Relaxed surfaces of CdBi4Hf16C12Ga4Ta2 (P-3m1)

Miller indices refer to the conventional cell with roughly a = 3.3 Å, c = 68.0 Å. A slab's termination, or an adsorbate's site, needn't be the most stable one. Unless it was free, the lattice is the bulk crystal's, which may come from another functional.

A (0001) slab (4 Bi, 12 C, 1 Cd, 4 Ga, 16 Hf and 2 Ta atoms), relaxed in r2SCAN+rVV10:
39
Lattice="3.2936 0 0 -1.6468 2.8523 0 0 0 79.5534" pbc="T T F"
Bi 0 1.902 7.496
Hf 0 0 10.017
C 1.647 0.951 11.169
Hf 0 1.902 12.56
C 0 0 13.927
Hf 1.647 0.951 15.103
Ga 0 1.902 17.303
Hf 1.647 0.951 19.505
C 0 0 20.678
Ta 0 1.902 21.953
C 1.647 0.951 23.227
Hf 0 0 24.399
Ga 0 1.902 26.602
Hf 0 0 28.805
C 1.647 0.951 29.979
Hf 0 1.902 31.347
C 0 0 32.737
Hf 1.647 0.951 33.887
Bi 0 1.902 36.414
Cd 0 0 39.777
Bi 1.647 0.951 43.139
Hf 0 1.902 45.667
C 0 0 46.816
Hf 1.647 0.951 48.206
C 0 1.902 49.575
Hf 0 0 50.748
Ga 1.647 0.951 52.951
Hf 0 0 55.154
C 0 1.902 56.327
Ta 1.647 0.951 57.601
C 0 0 58.875
Hf 0 1.902 60.048
Ga 1.647 0.951 62.25
Hf 0 1.902 64.451
C 0 0 65.626
Hf 1.647 0.951 66.993
C 0 1.902 68.384
Hf 0 0 69.536
Bi 1.647 0.951 72.058
